Relaxed structures from a DFT study of the gas-phase ligand exchange Co(CH2CHCH2)(CO)3 + SiH2Cl2 → CoCl(CO)3 + SiH2ClCH2CHCH2

They can include metastable forms and fragments. Learned potentials proposed many of the starting structures.

A free molecule (3 C, 1 Cl, 7 H and 1 Si atoms, singlet), relaxed in ωB97X-D3(BJ):
12
pbc="F F F"
C -0.593 -1.668 -0.977
H -0.206 -1.335 -1.947
H -0.782 -2.739 -0.856
C -0.834 -0.803 0.012
H -1.215 -1.186 0.968
C -0.555 0.674 -0.044
H -1.303 1.251 0.522
H -0.555 1.047 -1.081
Si 1.136 0.973 0.689
H 2.185 0.391 -0.179
H 1.228 0.398 2.052
Cl 1.494 2.998 0.84

The products' complex (6 C, 2 Cl, 1 Co, 7 H, 3 O and 1 Si atoms, singlet), relaxed in ωB97X-D3(BJ):
20
pbc="F F F"
Co 0.991 0.295 0.793
C 0.24 1.815 -0.436
H -0.42 2.427 0.184
H 1.085 2.334 -0.898
C -0.215 0.61 -0.961
H 0.345 0.177 -1.799
C -1.641 0.125 -0.882
H -2.132 0.381 -1.838
H -2.19 0.639 -0.079
C 0.979 -1.476 1.285
O 0.996 -2.536 1.685
C 1.87 1.387 2.011
O 2.337 2.065 2.789
C 2.396 0.053 -0.286
O 3.276 -0.098 -0.987
Cl -0.435 -2.693 -1.776
Si -1.858 -1.712 -0.635
H -1.676 -2.15 0.76
H -3.185 -2.145 -1.134
Cl -0.762 0.5 2.202
